Relaxed surfaces of ZnGaLiSi3S3 (Pmc21)

Miller indices refer to the conventional cell with roughly a = 3.8 Å, b = 60.3 Å, c = 6.3 Å. A slab's termination, or an adsorbate's site, needn't be the most stable one. Unless it was free, the lattice is the bulk crystal's, which may come from another functional.

A (171) slab (32 Ga, 32 Li, 96 S, 96 Si and 32 Zn atoms), relaxed in r2SCAN+rVV10 with the first 107 atoms held:
288
Lattice="7.329 0 0 -1.0486 64.3065 0 0 0 26.1162" pbc="T T F"
S 4.909 5.712 10.832
Zn 5.177 11.538 10.844
Li 2.56 16.247 10.936
Si 0.053 33.065 10.95
Si 4.687 37.753 10.984
Si 4.984 43.645 11.039
Si 2.289 48.436 11.112
S 3.934 2.077 11.191
Zn 4.218 7.9 11.212
S 5.564 61.759 11.17
Zn 1.596 12.586 11.292
Si 6.405 29.379 11.288
Si 3.718 34.062 11.325
S 5.124 25.691 11.43
Si 4.01 39.963 11.38
Si 1.318 44.747 11.453
S 4.72 57.822 11.499
Zn 3.252 4.256 11.573
Zn 0.56 8.896 11.59
S 1.964 62.713 11.57
Si 2.758 30.361 11.669
Si 3.038 36.275 11.721
S 4.272 21.85 11.791
Si 0.345 41.053 11.791
S 3.625 54.24 11.8
S 0.934 58.893 11.824
Zn 2.344 0.54 11.944
Zn 6.911 5.256 11.945
S 1.631 26.828 11.968
S 3.179 18.281 12.098
S 0.484 22.935 12.12
Si 2.067 32.58 12.06
Si 6.702 37.365 12.131
S 2.827 50.273 12.148
Zn 5.926 1.623 12.298
S 0.084 55.272 12.268
Li 0.316 61.189 12.291
S 2.265 14.436 12.417
Si 1.093 28.892 12.399
Si 5.732 33.683 12.476
S 6.32 51.482 12.493
S 6.965 19.3 12.56
Li -0.128 25.26 12.601
Si 2.01 46.674 12.622
Ga -0.643 57.392 12.599
Ga 3.878 62.305 12.646
S 1.242 10.787 12.74
S 5.865 15.417 12.745
Si 4.773 30.003 12.828
Ga 6.234 21.425 12.89
Si 1.025 42.979 12.952
Si 5.657 47.663 12.983
Li 5.703 53.758 12.953
Li 3.019 58.539 13.03
S 0.273 7.151 13.102
Ga 3.643 26.368 13.087
S 4.931 11.847 13.154
Li 5.264 17.752 13.238
Li 2.563 22.537 13.304
Si 0.051 39.288 13.29
Si 4.689 43.975 13.327
Ga 4.839 49.881 13.292
Ga 2.045 54.867 13.375
S 6.631 3.509 13.461
S 3.939 8.213 13.503
Ga 4.178 14.034 13.494
Si 6.408 35.604 13.632
Ga 1.602 18.899 13.671
Si 3.715 40.298 13.67
Si 4.025 46.179 13.729
Li 1.068 51.034 13.658
S 4.631 64.174 13.832
S 2.965 4.572 13.86
Zn 3.233 10.398 13.872
Li 0.616 15.107 13.964
Si 5.438 31.926 13.978
Si 2.743 36.614 14.012
Si 3.04 42.505 14.067
Si 0.345 47.297 14.14
S 1.99 0.937 14.219
Zn 2.274 6.76 14.24
S 3.62 60.619 14.198
Zn 6.981 11.446 14.32
Si 4.461 28.24 14.316
Si 1.773 32.922 14.353
Si 2.065 38.824 14.409
S 3.18 24.551 14.459
Si -0.626 43.608 14.481
S 2.776 56.682 14.528
Zn 1.308 3.117 14.601
Zn 5.944 7.757 14.619
S 0.02 61.573 14.599
Si 0.814 29.222 14.697
Si 1.093 35.135 14.749
S 2.328 20.71 14.819
Si 5.73 39.914 14.819
S 1.68 53.1 14.829
S 6.319 57.753 14.852
Zn 4.967 4.116 14.973
S -0.313 25.688 14.996
Zn -0.648 63.706 14.972
S 1.235 17.141 15.126
S 5.869 21.795 15.148
Si 0.122 31.441 15.088
Si 4.758 36.225 15.159
S 0.883 49.133 15.176
S 5.468 54.133 15.296
S 1.583 14.163 7.055
Ga 1.611 51.335 7.057
S 4.041 8.549 7.218
S 0.446 10.35 7.331
S 3.517 6.506 7.44
Ga 4.716 21.629 7.494
Ga 6.746 29.764 7.525
Si 3.125 38.495 7.469
S 7.081 6.726 7.698
Ga 1.748 16.503 7.688
Li 2.895 19.385 7.81
Si 1.213 48.89 7.76
Li 0.112 24.976 7.898
Si 1.764 33.44 7.87
Si 3.659 40.699 7.868
Si 0.021 42.927 7.941
Si -0.669 45.183 7.927
Si 1.311 46.57 7.876
Si 3.76 49.516 7.921
S 2.059 1.383 8.016
Zn 0.429 12.443 8.009
S 5.775 3.164 8.091
Si -0.634 38.948 8.097
Zn 6.232 8.767 8.19
Li 5.723 53.29 8.226
S 0.403 63.68 8.222
S -0.355 27.489 8.297
Si 5.918 41.127 8.261
Si 3.481 45.839 8.304
Zn 2.384 9.712 8.403
Si 1.259 31.139 8.392
S -0.388 59.362 8.436
Zn 5.386 5.42 8.464
Li 5.607 17.283 8.535
Si 4.875 31.33 8.544
S 4.158 63.717 8.466
Zn 3.176 13.719 8.571
Si 5.461 35.235 8.601
Si 4.946 37.535 8.626
S 6.168 23.082 8.655
Si 2.127 42.257 8.74
S 3.325 59.43 8.665
Zn 4.305 1.575 8.843
S 3.506 28.013 8.846
S 5.409 55.849 8.827
Li 4.892 61.214 8.844
Zn 1.635 6.432 8.891
Si 3.913 33.511 8.875
S 4.985 19.458 9.05
S 2.148 24.28 9.042
Si 1.393 38.512 9.073
S 4.522 51.326 9.072
Zn 0.417 2.765 9.156
S 0.56 52.552 9.214
S 1.869 56.319 9.189
Ga 5.199 58.19 9.157
Li 2.269 62.625 9.248
S 4.28 15.53 9.288
Si 0.311 34.749 9.338
Si 3.115 30.054 9.353
S 1.605 20.543 9.46
Si 3.945 47.802 9.545
Li 1.733 26.618 9.569
Ga 1.406 58.493 9.558
S 3.174 11.766 9.67
S 0.333 16.65 9.722
Ga 0.786 22.71 9.838
Ga 5.955 63.66 9.764
Si 6.749 31.16 9.899
Si 2.998 44.147 9.867
Si 0.283 48.799 9.933
Li 0.159 54.928 9.906
S 6.885 12.971 10.123
Li 4.295 23.786 10.148
Ga 5.444 27.561 10.06
S 2.205 8.277 10.211
Li -0.149 19.085 10.206
Ga -0.747 50.946 10.232
Si 1.968 40.428 10.272
Si -0.699 45.132 10.291
S 1.277 4.609 10.394
Ga 3.742 55.943 10.357
S 5.89 9.353 10.504
Ga 6.172 15.121 10.521
Si 1.038 36.696 10.527
Li 2.72 52.197 10.509
Si 5.68 41.448 10.635
Ga 3.496 20.05 10.695
Si 5.955 47.342 10.685
S 0.324 1.152 10.963
Zn 3.997 0.552 15.244
Si 6.466 27.725 15.417
Li 5.717 60.045 15.424
S 0.363 13.254 15.59
Si 3.777 32.62 15.562
Si 0.034 45.525 15.595
S 4.382 50.339 15.574
Ga 4.771 56.252 15.561
Ga 1.96 61.161 15.592
S 4.003 14.307 15.719
S 4.98 18.047 15.658
Li 5.25 24.129 15.708
S 6.445 9.699 15.847
Si 2.86 28.917 15.83
Ga 4.327 20.251 15.862
Si 3.798 46.418 16.028
Si 6.378 41.845 16.123
Li 3.76 52.586 16.103
Li 1.028 57.443 16.126
S 5.625 5.98 16.18
S 2.983 10.633 16.161
Ga 1.695 25.144 16.166
Ga 2.981 48.652 16.201
Li 0.657 21.635 16.304
Zn 1.212 9.272 16.397
Li 3.195 16.515 16.351
Si 5.435 38.144 16.355
Si 2.657 42.869 16.379
Ga 0.118 53.643 16.355
Ga 2.37 12.892 16.545
S 4.503 2.422 16.583
S 2.015 7.098 16.589
Si 1.572 38.968 16.635
Ga 7.027 17.907 16.674
Li 6.47 49.952 16.73
S 2.633 63.061 16.727
Zn 0.41 5.538 16.803
Si 4.467 34.556 16.767
Si 1.993 45.162 16.782
Zn 6.62 1.955 17.048
S 1.049 3.351 17.015
Si 3.351 30.849 17.043
Li 5.941 13.777 17.105
Si 0.936 35.739 17.131
Si 1.162 41.255 17.117
Si 5.692 45.559 17.226
S 6.208 64.108 17.247
Si 2.563 27.111 17.329
S 1.658 59.635 17.282
Si -0.077 31.789 17.45
Si 6.686 34.065 17.384
Zn 4.673 62.446 17.409
Zn 4.173 7.214 17.528
S 1.297 23.493 17.523
Si 4.43 42.043 17.587
S 0.619 55.545 17.626
Si 3.491 38.051 17.699
Zn 4.734 10.284 17.838
S 0.115 19.855 17.794
Si 6.297 28.244 17.77
Si 5.468 30.383 17.759
Si -0.061 37.774 17.794
S -0.275 52.003 17.81
S 4.357 56.508 17.843
S 5.527 60.485 17.942
Ga 2.708 54.976 17.99
Zn 2.684 1.727 18.077
S 3.962 20.476 18.144
Si 4.696 26.58 18.105
Si 1.162 46.95 18.058
Li 3.785 58.852 18.057
Ga 2.153 19.213 18.186
S 5.229 24.637 18.237
Si 1.199 28.752 18.239
Li 3.384 22.933 18.267
Si 2.998 35.742 18.327
Si 6.142 43.428 18.348
S 0.199 16.41 18.354
Si 3.032 40.241 18.407
Ga 0.347 61.289 18.4
Zn 0.986 63.745 18.43
S 2.287 48.697 18.506
S 3.434 53.023 18.542
S 2.202 16.988 18.584
S 6.457 47.148 18.604
Li 1.779 51.28 18.595
Li 5.671 53.784 18.574
S 4.824 12.393 18.705
S 2.807 12.962 18.75
Si 1.721 30.954 18.766
S 4.779 8.48 19.129

A (110) slab (24 Ga, 24 Li, 72 S, 72 Si and 24 Zn atoms), relaxed in r2SCAN+rVV10 with the first 80 atoms held:
216
Lattice="6.2821 0 0 0 60.3042 0 0 0 25.089" pbc="T T F"
S 3.939 14.34 10.51
Ga 6.228 14.33 10.51
S 3.795 44.717 10.524
Li 6.22 44.672 10.521
Ga 3.205 19.016 10.803
S 0.858 19.052 10.806
S 0.657 49.071 10.797
Li 3.089 49.165 10.803
Si 0.23 21.132 10.936
Si 4.16 21.197 10.94
Li 6.217 51.38 10.942
S 3.79 51.519 10.951
Si 1.024 25.583 11.215
Si 3.375 25.634 11.219
S 0.665 55.846 11.222
Zn 2.988 55.811 11.22
Si 0.231 27.79 11.354
Si 4.162 27.835 11.357
S 3.812 57.981 11.356
Zn 6.151 58.016 11.358
S 0.671 2.086 11.633
Zn 3.01 2.052 11.631
Si 1.021 32.233 11.632
Si 3.372 32.278 11.635
S 3.806 4.222 11.767
Zn 6.129 4.257 11.769
Si 0.234 34.434 11.77
Si 4.165 34.485 11.774
S 0.649 8.549 12.038
Li 3.076 8.688 12.047
Si 1.019 38.871 12.049
Si 3.371 38.936 12.053
Li 6.23 10.903 12.186
S 3.798 10.997 12.192
S 3.999 41.016 12.183
Ga 0.064 41.052 12.186
S 0.654 15.351 12.465
Li 3.079 15.396 12.467
S 0.798 45.727 12.479
Ga 3.087 45.738 12.479
S 3.799 17.683 12.611
Li 6.221 17.692 12.612
S 3.94 47.839 12.611
Ga 6.233 47.824 12.61
Si 1.039 22.13 12.89
Si 3.39 22.203 12.894
S 0.724 52.432 12.899
Ga 2.957 52.43 12.899
Si 0.232 24.34 13.028
Si 4.165 24.402 13.032
S 3.835 54.592 13.035
Zn 6.226 54.556 13.032
Si 1.021 28.794 13.308
Si 3.372 28.834 13.31
S 0.669 58.997 13.311
Zn 3.004 58.962 13.309
S 3.81 0.835 13.445
Zn 6.145 0.87 13.448
Si 0.231 30.997 13.446
Si 4.162 31.038 13.449
S 0.694 5.239 13.722
Zn 3.085 5.275 13.724
Si 1.024 35.429 13.724
Si 3.373 35.492 13.728
S 3.865 7.399 13.857
Ga 6.098 7.402 13.857
Si 0.249 37.629 13.862
Si 4.18 37.702 13.867
S 0.799 11.993 14.145
Ga 3.092 12.008 14.146
S 0.658 42.148 14.145
Li 3.08 42.139 14.145
S 3.939 14.104 14.278
Ga 6.228 14.093 14.277
Li 6.22 44.436 14.289
S 3.795 44.481 14.292
S 0.858 18.816 14.573
Ga 3.205 18.78 14.571
S 0.657 48.835 14.565
Li 3.089 48.928 14.571
Si 4.125 21.642 6.875
S 0.878 19.329 6.982
S 0.583 49.242 7
Li 2.865 49.693 7.149
S 3.772 51.842 7.175
Si 1.032 25.756 7.295
S 0.647 56.013 7.327
Si 4.165 28.177 7.417
Li 6.059 51.417 7.378
Ga 3.131 19.606 7.521
S 3.782 58.305 7.492
Si 6.215 21.097 7.605
Si 1.026 32.384 7.686
S 0.64 2.245 7.756
Si 4.171 34.804 7.848
S 3.791 4.537 7.875
Si 3.184 26.151 7.86
Si 0.987 38.908 7.944
Zn 2.782 56.331 7.898
Si 0.024 27.707 7.965
Zn 5.92 57.879 7.998
Zn 2.777 2.608 8.31
S 0.642 8.708 8.252
Si 3.169 32.783 8.284
S 4.017 41.206 8.34
Zn 5.926 4.16 8.411
S 3.805 11.27 8.447
Si 0.04 34.34 8.364
Li 2.931 9.119 8.513
Li 6.115 10.922 8.602
S 0.763 45.905 8.641
Si 3.075 39.357 8.744
Ga 0.02 48.114 8.743
S 3.932 48.074 8.731
Li 2.926 15.545 8.765
S 0.632 15.597 8.841
S 3.792 17.927 8.835
Ga 6.273 40.852 8.813
Li 6.243 17.773 8.871
Si 3.441 22.384 9.039
Ga 2.965 52.622 9.017
Si 1.085 22.409 9.113
Si 0.249 24.612 9.207
Si 4.187 24.597 9.238
Ga 2.832 46.264 9.208
S 0.724 52.684 9.171
Zn 6.232 54.793 9.16
S 3.838 54.844 9.297
Si 3.387 29.03 9.48
Si 1.045 29.071 9.52
Zn 3.023 59.193 9.461
Zn 6.163 1.125 9.599
Si 0.245 31.277 9.624
S 0.671 59.23 9.553
S 3.812 1.072 9.688
Si 4.186 31.232 9.656
Zn 3.085 5.529 9.838
Si 1.047 35.702 9.929
Si 3.393 35.687 9.896
S 0.696 5.455 9.984
Ga 6.101 7.711 9.966
Si 0.305 37.925 10.016
S 3.865 7.607 10.135
Si 4.23 37.886 10.084
Ga 3.091 12.234 10.246
S 0.636 42.369 10.348
S 0.796 12.226 10.433
Li 3.068 42.374 10.357
Si 0.247 20.893 14.735
Si 4.187 20.939 14.712
S 3.783 51.294 14.749
Li 6.251 51.151 14.785
Si 1.046 25.41 15.001
S 0.673 55.603 15.018
Zn 3.02 55.589 14.986
Si 3.389 25.345 15.054
Si 4.18 27.557 15.144
Si 0.239 27.604 15.178
S 3.817 57.755 15.162
Zn 6.181 57.817 15.175
S 0.675 1.83 15.441
Zn 3.039 1.76 15.442
Si 1.038 32.043 15.422
Si 3.38 31.99 15.449
Zn 6.16 3.996 15.519
S 3.814 3.981 15.564
Si 0.249 34.249 15.618
Si 4.187 34.189 15.553
Si 1.03 38.709 15.81
Si 3.374 38.737 15.837
S 0.627 8.31 15.864
Li 3.096 8.393 15.886
Ga 5.975 47.306 15.89
Li 6.25 10.67 15.968
S 3.78 10.785 16.045
S 3.979 40.801 15.952
Ga 0.054 40.883 16.06
Li 3.182 15.406 16.172
Si 3.231 22.365 16.237
Ga 2.736 52.564 16.232
S 0.68 15.124 16.26
Li 6.019 17.532 16.261
Ga 3.156 45.45 16.33
Zn 5.974 54.039 16.33
S 3.728 17.602 16.393
Si 6.275 23.896 16.381
S 0.793 45.5 16.368
S 3.901 47.663 16.445
Si 1.065 21.898 16.695
Si 3.169 28.932 16.699
Zn 2.756 59.092 16.693
Zn 5.895 0.306 16.79
Si 0.029 30.486 16.795
S 0.718 52.141 16.93
S 3.792 54.401 16.891
Si 4.149 24.308 17.048
Zn 2.829 5.356 17.059
Si 3.128 35.521 17.103
Si 0.103 37.073 17.131
Ga 5.872 6.836 17.154
Si 1.023 28.466 17.235
S 0.623 58.654 17.205
S 3.762 0.681 17.352
Ga 2.826 12.195 17.427
Si 4.164 30.881 17.384
Ga 5.957 13.633 17.491
S 0.646 4.936 17.573
Si 4.214 37.464 17.621
Si 1.002 35.041 17.722
Li 2.912 42.136 17.757
S 3.85 7.171 17.897
Li 6.015 43.909 17.926
S 0.627 41.779 17.955
S 0.745 11.792 18.122
S 3.733 44.309 18.062
S 3.892 13.928 18.264

A (041) slab (32 Ga, 32 Li, 96 S, 96 Si and 32 Zn atoms), relaxed in r2SCAN+rVV10 with the first 108 atoms held:
288
Lattice="7.5496 0 0 0 65.221 0 0 0 25.6659" pbc="T T F"
S 0 64.049 10.693
S 3.775 64.049 10.693
Zn 0 61.725 10.79
Zn 3.775 61.725 10.79
Si 0 39.964 10.916
Si 3.775 39.964 10.916
Li 1.887 53.423 10.93
Li 5.662 53.423 10.93
Si 1.887 31.621 10.999
Si 5.662 31.621 10.999
Si 1.887 29.279 11.12
Si 5.662 29.279 11.12
Si 0 20.838 11.24
Si 3.775 20.838 11.24
S 0 54.81 11.207
S 3.775 54.81 11.207
S 1.887 46.329 11.268
S 5.662 46.329 11.268
Ga 0 11.302 11.514
Ga 3.775 11.302 11.514
S 0 13.567 11.487
S 3.775 13.567 11.487
Li 1.887 43.889 11.512
Li 5.662 43.889 11.512
Zn 1.887 2.776 11.558
Zn 5.662 2.776 11.558
Si 1.887 22.181 11.555
Si 5.662 22.181 11.555
S 0 4.12 11.915
S 3.775 4.12 11.915
Si 0 35.559 11.905
Si 3.775 35.559 11.905
Zn 1.887 58.697 12.038
Zn 5.662 58.697 12.038
S 1.887 61.021 11.959
S 5.662 61.021 11.959
Si 1.887 36.892 12.204
Si 5.662 36.892 12.204
Li 1.887 17.655 12.254
Li 5.662 17.655 12.254
Si 0 28.55 12.281
Si 3.775 28.55 12.281
Ga 0 50.25 12.272
Ga 3.775 50.25 12.272
Si 0 26.212 12.404
Si 3.775 26.212 12.404
S 1.887 51.567 12.488
S 5.662 51.567 12.488
S 1.887 10.53 12.602
S 5.662 10.53 12.602
S 0 19.157 12.622
S 3.775 19.157 12.622
Li 1.887 8.117 12.827
Li 5.662 8.117 12.827
S 0 43.095 12.839
S 3.775 43.095 12.839
Zn 0 64.981 12.834
Zn 3.775 64.981 12.834
Si 0 40.93 13.062
Si 3.775 40.93 13.062
S 1.887 1.087 13.156
S 5.662 1.087 13.156
Si 1.887 32.489 13.183
Si 5.662 32.489 13.183
S 0 58.005 13.244
S 3.775 58.005 13.244
Ga 0 55.667 13.268
Ga 3.775 55.667 13.268
Si 0 33.827 13.481
Si 3.775 33.827 13.481
Li 1.887 47.222 13.522
Li 5.662 47.222 13.522
Ga 0 14.439 13.604
Ga 3.775 14.439 13.604
Si 1.887 25.487 13.562
Si 5.662 25.487 13.562
Si 1.887 23.154 13.696
Si 5.662 23.154 13.696
S 1.887 15.765 13.817
S 5.662 15.765 13.817
S 0 48.639 13.863
S 3.775 48.639 13.863
S 0 7.339 14.007
S 3.775 7.339 14.007
Zn 0 5.075 14.107
Zn 3.775 5.075 14.107
Zn 1.887 61.954 14.105
Zn 5.662 61.954 14.105
Si 1.887 40.21 14.239
Si 5.662 40.21 14.239
Si 1.887 37.855 14.348
Si 5.662 37.855 14.348
S 1.887 55.037 14.434
S 5.662 55.037 14.434
S 0 63.278 14.418
S 3.775 63.278 14.418
Si 0 29.415 14.467
Si 3.775 29.415 14.467
Li 1.887 52.59 14.696
Li 5.662 52.59 14.696
Ga 0 20.027 14.801
Ga 3.775 20.027 14.801
Si 0 22.412 14.841
Si 3.775 22.412 14.841
Si 1.887 30.756 14.764
Si 5.662 30.756 14.764
Li 1.887 11.381 14.883
Li 5.662 11.381 14.883
S 3.891 40.594 7.015
S 1.807 64.007 7.243
S 5.737 64.011 7.241
S 0 55.683 7.428
S 3.775 55.678 7.422
Si 2.028 23.865 7.493
Zn 3.773 63.064 7.484
Si 4.301 24.689 7.745
Si 3.738 31.321 7.675
Si 7.532 31.305 7.683
Si 3.932 38.718 7.839
Si 5.726 22.138 7.914
Si 0.025 39.233 7.949
Li 5.663 6.004 8.048
S 3.779 46.507 7.964
S 0.001 46.59 7.951
Li 5.693 45.247 8.124
Li 1.862 45.251 8.111
Ga -0.001 53.696 8.144
Ga 3.774 53.693 8.141
S 0.151 5.003 8.186
S 3.628 4.997 8.187
S 1.878 13.902 8.183
S 5.653 13.91 8.184
Si 1.867 30.075 8.211
Si 5.624 30.099 8.164
Si 5.749 35.29 8.172
Si 2.015 21.743 8.321
Si 7.508 26.611 8.365
Si 5.87 37.651 8.439
Si 1.866 37.827 8.393
S 0 61.045 8.543
S 1.887 52.456 8.564
S 5.662 52.456 8.565
S 3.775 60.901 8.568
Si 3.789 26.802 8.699
Zn 0 2.866 8.788
Zn 3.777 2.858 8.785
Si 4.034 20.717 8.84
Si 7.491 20.754 8.82
Ga 3.768 12.936 8.94
Ga 7.539 12.937 8.94
Si 1.911 35.569 8.95
Zn 1.802 59.803 8.873
Zn 5.748 59.802 8.873
Si 1.773 27.936 8.993
Si 5.753 27.99 9.038
Li 1.886 49.994 9.013
Li 5.663 49.993 9.012
Ga 0.014 41.558 9.129
S 1.863 42.903 9.105
S 5.712 42.903 9.132
Ga 0.101 18.446 9.248
Ga 3.785 41.613 9.158
S 3.783 10.71 9.301
S 7.533 10.711 9.301
Ga 3.9 18.421 9.292
S 1.887 1.798 9.442
S 5.665 1.809 9.435
Zn 1.86 64.56 9.395
Zn 5.689 64.552 9.395
Si 3.955 34.746 9.639
Zn 0 56.464 9.572
Zn 3.775 56.46 9.564
Li 1.884 9.309 9.715
Si 7.459 34.695 9.679
S 1.984 17.223 9.789
S 5.788 17.202 9.822
Si 5.651 23.722 9.818
Si 0.006 32.353 9.796
Si 3.78 32.384 9.788
Si 1.778 23.848 9.916
S 1.891 57.816 9.918
S 5.659 57.815 9.918
Li 5.659 9.42 10.053
Ga 0 47.029 10.086
Ga 3.775 47.015 10.082
Si 7.438 25.205 10.223
S 3.774 49.345 10.2
S 0 49.356 10.204
Ga 0.07 5.759 10.288
Ga 3.707 5.757 10.286
Si 3.728 25.076 10.314
S 5.663 7.078 10.456
S 1.89 7.133 10.644
Li 5.671 14.842 10.574
Li 1.889 14.85 10.567
Si 5.656 38.613 10.64
Si 1.885 38.628 10.674
Ga 0.014 44.141 14.887
S 0.001 12.773 15.024
S 3.773 12.774 15.023
Ga 3.793 44.042 15.028
S 1.922 45.431 14.998
S 5.659 45.435 14.999
S 5.661 4.242 15.106
S 1.886 4.227 15.15
Zn 5.591 1.913 15.314
Zn 1.917 1.89 15.421
Si 3.779 37.113 15.537
S 5.663 60.1 15.546
Si 7.534 37.136 15.551
Zn 0.003 58.588 15.585
Zn 3.775 58.589 15.583
S 1.888 60.106 15.554
Si 1.883 26.307 15.739
Si 0.059 34.786 15.675
Si 3.611 34.765 15.676
S 1.887 19.099 15.76
S 5.663 19.111 15.765
S 3.775 51.639 15.844
S 0 51.662 15.836
Si 5.613 26.302 15.853
Ga 0 49.303 16.042
Ga 3.901 8.125 16.136
Ga 7.514 8.157 16.127
Li 1.884 16.659 16.127
Li 5.66 16.68 16.105
Si 7.538 27.64 16.074
Si 3.734 27.694 16.106
Ga 3.775 49.27 16.051
Si 5.608 33.817 16.332
S 1.939 9.399 16.351
S 5.695 9.484 16.438
Si 1.959 41.445 16.398
Si 5.621 41.447 16.397
S 7.502 1.3 16.532
S 3.788 1.333 16.597
Zn 3.769 64.29 16.647
Si 0.016 42.716 16.743
Zn 7.517 64.231 16.671
Li 1.889 55.962 16.779
Li 5.661 55.963 16.778
Si 1.891 24.285 16.908
Zn 1.933 5.607 16.97
Si 5.697 31.573 17.011
Si 1.69 31.94 16.951
Si 3.792 42.717 17.011
Si 1.827 34.268 17.118
Zn 1.883 61.63 17.061
Zn 5.645 61.605 17.069
Si 3.865 23.118 17.177
Si 7.466 23.119 17.173
Si 1.915 39.297 17.235
Si 5.773 39.283 17.202
S 1.875 48.615 17.182
S 5.675 48.615 17.182
Zn 5.741 5.147 17.347
Ga 3.831 13.782 17.326
Ga 7.485 13.777 17.327
S 3.787 15.977 17.282
S 7.532 15.973 17.283
Li 1.602 45.973 17.299
Li 5.967 45.965 17.304
S 0.001 57.251 17.297
S 3.775 57.255 17.297
Si 5.665 24.58 17.437
Si 3.565 30.759 17.542
Ga 0 52.916 17.628
Ga 3.775 52.906 17.627
S 0.034 6.538 17.726
S 3.863 6.471 17.729
Si 0.843 29.124 17.663
Si 3.834 38.11 17.674
Si 0.067 38.02 17.761
Li 1.884 20.325 17.862
Li 5.666 20.283 17.901
S 5.638 63.537 17.925
S 1.876 63.567 17.906
Zn 6.339 2.912 18.015
S 5.656 12.732 18.148
S 1.884 12.929 18.239
Si 3.077 28.631 18.181
S 0.017 44.258 18.205
Li 1.928 10.65 18.319
Si 0.005 31.118 18.425
S 3.781 21.534 18.506
S 7.544 21.542 18.512
S 1.89 53.783 18.48
S 5.661 53.783 18.48
